Relaxed surfaces of InHg2LiS4 (I-4)

Miller indices refer to the conventional cell with roughly a = 5.8 Å, c = 11.3 Å. A slab's termination, or an adsorbate's site, needn't be the most stable one. Unless it was free, the lattice is the bulk crystal's, which may come from another functional.

A (102) slab (12 Hg, 6 In, 6 Li and 24 S atoms), relaxed in r2SCAN+rVV10 with the first 16 atoms held:
48
Lattice="5.7483 0 0 0 16.298 0 0 0 24.6777" pbc="T T F"
S 1.467 0.108 11.244
Li 2.874 2.047 11.297
S 1.544 4.04 11.296
In 2.874 6.122 11.297
Hg 2.874 10.196 11.297
S 1.33 12.232 11.253
Hg 2.874 14.271 11.297
S 1.407 8.106 11.396
Hg 0 0.02 13.335
S 4.204 2.055 13.291
Hg 0 4.094 13.335
S 4.341 6.23 13.282
Li 0 8.169 13.335
S 4.418 10.162 13.333
In 0 12.243 13.335
S 4.281 14.228 13.433
S 1.308 4.116 6.875
S 1.422 8.164 7.038
S 1.354 12.154 7.101
S 1.41 0.113 7.187
Li 2.584 6.086 7.342
In 2.518 10.166 7.739
Hg 2.464 14.251 7.713
Hg 2.707 2.424 7.815
Hg 0.224 4.225 9.092
In 0.027 0.019 9.204
S 4.162 6.083 9.187
Hg 0.102 7.979 9.167
S 4.409 10.235 9.243
Li 0.022 12.227 9.152
S 4.462 14.217 9.27
S 4.424 2.057 9.479
S 1.613 12.306 15.228
S 1.464 8.129 15.256
S 1.476 0.009 15.44
In 2.854 2.084 15.397
S 1.393 4.09 15.458
Hg 3.064 5.972 15.502
Hg 2.994 10.14 15.539
Li 2.91 14.362 15.515
Hg 5.584 12.743 16.787
In 5.453 8.241 16.909
Hg 5.162 0.079 17.049
Li 5.545 4.176 17.22
S 4.165 2.273 17.444
S 4.369 6.235 17.618
S 4.457 10.322 17.57
S 4.072 14.291 17.693

A (100) slab (8 Hg, 4 In, 4 Li and 16 S atoms), relaxed in r2SCAN+rVV10:
32
Lattice="5.7483 0 0 0 11.5523 0 0 0 25.8965" pbc="T T F"
S 1.067 9.798 6.992
S 3.989 1.084 7.145
In 0.086 0.108 8.216
Hg 2.986 9.953 8.273
Li 3.12 2.647 8.496
Hg 5.744 5.779 9.82
S 1.484 1.525 9.862
S 4.628 10.123 10.03
S 4.062 4.185 10.126
S 1.733 7.293 10.058
Hg 2.974 11.535 11.258
Li 0.159 8.647 11.417
Hg 0.059 2.606 11.567
In 2.817 5.749 11.68
S 4.452 7.213 12.81
S 1.473 10.075 12.851
S 1.402 4.299 13.045
S 4.171 1.437 13.087
In 0.057 11.525 14.216
Hg 2.815 8.382 14.33
Li 2.716 2.871 14.479
Hg 5.648 5.759 14.639
S 1.141 1.517 15.839
S 4.561 9.961 15.77
S 3.995 4.347 15.867
S 1.39 7.301 16.035
Hg 2.878 0.003 16.076
Li 5.502 8.423 17.401
Hg 5.636 4.177 17.623
In 2.788 5.884 17.681
S 4.634 6.86 18.751
S 1.807 4.022 18.905

A (102) slab (24 Hg, 12 In, 12 Li and 48 S atoms), relaxed in r2SCAN+rVV10 with the first 48 atoms held:
96
Lattice="11.4965 0 0 0 16.298 0 0 0 26.5634" pbc="T T F"
Hg 0 0.02 11.146
Hg 5.748 0.02 11.146
S 4.204 2.055 11.102
S 9.953 2.055 11.102
Hg 0 4.094 11.146
Hg 5.748 4.094 11.146
S 4.341 6.23 11.093
S 10.089 6.23 11.093
Li 0 8.169 11.146
Li 5.748 8.169 11.146
S 4.418 10.162 11.144
S 10.166 10.162 11.144
In 0 12.243 11.146
In 5.748 12.243 11.146
S 4.281 14.228 11.244
S 10.029 14.228 11.244
S 1.33 8.177 13.139
S 7.078 8.177 13.139
S 1.467 12.351 13.13
S 7.215 12.351 13.13
In 2.874 2.067 13.183
In 8.622 2.067 13.183
Hg 2.874 6.141 13.183
Hg 8.622 6.141 13.183
Hg 2.874 10.216 13.183
Hg 8.622 10.216 13.183
Li 2.874 14.29 13.183
Li 8.622 14.29 13.183
S 1.544 16.284 13.182
S 7.292 16.284 13.182
S 1.407 4.052 13.282
S 7.155 4.052 13.282
Hg 0 0.039 15.22
Hg 5.748 0.039 15.22
S 4.341 2.175 15.167
S 10.089 2.175 15.167
Li 0 4.114 15.22
Li 5.748 4.114 15.22
S 4.418 6.107 15.219
S 10.166 6.107 15.219
In 0 8.188 15.22
In 5.748 8.188 15.22
Hg 0 12.263 15.22
Hg 5.748 12.263 15.22
S 4.204 14.298 15.176
S 9.953 14.298 15.176
S 4.281 10.173 15.319
S 10.029 10.173 15.319
S 11.145 15.666 7.629
S 6.947 0.146 8.943
S 1.206 16.188 8.878
S 1.336 4.061 8.957
S 7.071 4.131 8.967
S 1.242 8.047 9
S 7.025 8.13 9.044
S 1.195 12.118 8.96
Hg 9.051 15.298 9.014
S 7.164 12.477 9.184
Li 2.573 2.087 9.288
Li 8.216 2.094 9.345
Hg 8.063 10.285 9.549
In 2.444 6.067 9.588
In 8.181 6.129 9.593
Hg 2.467 10.06 9.623
Hg 2.489 14.134 9.598
S 1.437 4.182 17.118
S 7.383 8.232 17.11
S 7.077 4.061 17.234
S 1.652 8.183 17.157
S 1.367 0.046 17.343
Hg 2.931 2.032 17.349
S 7.248 12.249 17.329
S 1.503 12.257 17.305
In 8.621 14.348 17.291
In 2.841 14.362 17.272
S 7.121 0.022 17.367
Hg 8.754 1.948 17.373
Hg 8.708 5.933 17.408
Li 2.887 10.293 17.406
Li 8.712 10.294 17.38
Hg 3.231 6.223 17.693
Hg 5.738 9.081 18.549
In 5.004 4.394 18.565
Hg 11.294 8.511 18.704
In 11.2 4.122 18.758
Hg 10.942 12.28 18.9
Hg 5.236 12.487 18.903
Li 11.265 0.104 19.105
Li 5.468 0.255 19.08
S 9.93 14.466 19.34
S 4.116 14.596 19.348
S 10.081 2.151 19.495
S 4.251 2.29 19.479
S 10.158 6.2 19.45
S 9.85 10.196 19.535
S 4.122 10.347 19.581

A (101) slab (12 Hg, 6 In, 6 Li and 24 S atoms), relaxed in r2SCAN+rVV10 with the first 22 atoms held:
48
Lattice="7.0629 0 0 -2.3847 10.5016 0 0 0 29.7791" pbc="T T F"
S 0.069 4.656 11.592
S 2.408 9.907 11.592
Hg 4.724 4.188 12.316
Hg 0 9.439 12.316
S 1.233 1.141 12.918
S 3.572 6.392 12.918
Hg 5.916 0.511 13.603
Hg 1.192 5.762 13.603
S 4.73 2.645 14.356
S 0.006 7.896 14.356
In 2.385 2.084 14.89
In 4.724 7.335 14.89
S 1.122 4.103 15.545
S 3.461 9.354 15.545
Li 5.916 3.657 16.176
Li 1.192 8.908 16.176
S 2.454 0.447 16.738
S 4.793 5.698 16.738
Hg 2.385 5.231 17.463
Hg -2.339 10.481 17.463
S 5.957 2.183 18.065
S 1.233 7.434 18.065
S -0.956 5.533 7.499
S 3.371 0.266 7.813
Hg 1.852 8.655 8.234
Hg 4.504 4.396 8.726
S -0.146 1.776 8.944
S 2.507 6.61 9.116
Hg -1.367 10.219 9.194
In 0.123 6.106 9.609
In 4.718 1.081 9.792
S 3.354 3.094 10.35
S -1.19 8.149 10.408
Li 0.991 2.568 10.964
Li 3.53 7.796 11.034
Hg -1.187 6.933 18.702
Hg 3.643 1.469 18.988
S 2.374 3.688 19.444
S 4.743 9.001 19.547
In 0.072 2.835 20.136
In 2.371 8.467 20.081
S 5.726 5.016 20.502
S 1.166 10.4 20.857
Li 3.482 4.788 21.298
Li -1.174 10.377 21.309
Hg 0.522 5.964 21.542
S 2.571 6.909 22.053
S 0.281 1.792 22.187

A (103) slab (16 Hg, 8 In, 8 Li and 32 S atoms), relaxed in r2SCAN+rVV10 with the first 22 atoms held:
64
Lattice="10.7689 0 0 3.0683 11.0795 0 0 0 27.137" pbc="T T F"
S 3.812 3.449 11.655
S 5.347 8.989 11.655
Hg 5.414 1.483 11.969
Hg 6.948 7.023 11.969
S 7.758 2.436 12.325
S 9.292 7.976 12.325
Hg 9.265 0.417 12.769
Hg 10.799 5.956 12.769
S 0.899 1.211 13.136
S 2.434 6.751 13.136
Li 3.88 4.89 13.569
Li 5.414 10.43 13.569
S 4.585 0.11 13.958
S 6.119 5.65 13.958
In 7.73 3.824 14.368
In 9.265 9.364 14.368
S 9.979 4.723 14.855
S 11.513 10.263 14.855
Hg 0.812 2.757 15.168
Hg 2.346 8.297 15.168
S 3.156 3.71 15.524
S 4.69 9.25 15.524
S 6.151 8.807 7.275
S 4.596 3.255 7.385
Li 2.682 1.981 7.506
S 8.423 2.327 8.184
S 9.949 7.847 8.212
In 7.61 7.304 8.386
In 6.097 1.749 8.468
S 3.038 6.796 8.998
S 1.347 1.086 9.16
Hg 9.486 0.519 9.317
Hg 11.36 6.187 9.284
Hg 5.785 9.993 9.373
Hg 4.36 4.724 9.486
S 6.912 5.508 9.868
S 8.413 11.046 9.888
Li 8.441 3.676 10.295
Li 9.923 9.182 10.277
S 10.705 4.318 10.762
S 12.197 9.777 10.836
In 1.6 2.504 11.177
In 3.166 7.982 11.151
Hg 4.388 1.599 16.117
S 7.033 2.365 16.239
Hg 5.843 7.156 16.17
S 8.484 7.987 16.25
Li 10.063 6.246 16.817
Li 8.689 0.708 16.911
S 12.301 7.017 17.177
S 10.995 1.435 17.316
In 3.19 5.253 17.576
In 4.722 10.462 17.667
Hg 7.61 4.075 17.812
Hg 9.283 9.559 17.833
S 5.511 5.789 18.131
S 3.894 0.325 18.163
Li 2.25 2.069 18.565
S 8.945 5.606 19.037
S 10.628 11.004 19.084
Hg 11.043 4.651 19.333
Hg 12.641 9.812 19.283
S 4.051 9.08 19.548
S 2.502 4.074 19.669

A (110) slab (6 Hg, 3 In, 3 Li and 12 S atoms), relaxed in r2SCAN+rVV10 with the first 8 atoms held:
24
Lattice="7.0629 0 0 -2.3847 6.6482 0 0 0 24.6528" pbc="T T F"
S 3.491 2.395 11.235
Li 3.531 0 11.289
Hg -1.192 3.324 11.289
S -1.122 5.878 11.343
S 2.333 5.88 13.225
In 0 0 13.321
Hg 2.339 3.324 13.321
S -0.069 2.467 13.418
S -1.27 5.568 7.014
Hg 2.732 0.572 7.311
S 3.601 2.755 7.278
Li -1.168 3.295 7.587
Hg 4.551 6.358 8.985
S 0.09 2.359 9.322
In 2.313 3.439 9.258
S 2.155 5.862 9.342
Hg 1.141 6.646 15.289
Li -1.157 3.308 15.447
S -1.249 5.717 15.366
S 3.613 2.563 15.499
Hg 6.839 0.407 16.914
In 2.01 3.611 16.945
S -0.103 2.722 17.642
S 2.247 5.93 17.582
